Relaxed crystal structures

W2Si (Fddd), relaxed in r2SCAN-L:
{"group": "Fddd", "origin": 2, "cell": {"a": 4.873, "b": 8.471, "c": 16.873}, "sites": [["W", "16f", 0.125, 0.2964, 0.125], ["W", "16g", 0.125, 0.125, 0.5454], ["Si", "16g", 0.125, 0.125, 0.0011]]}
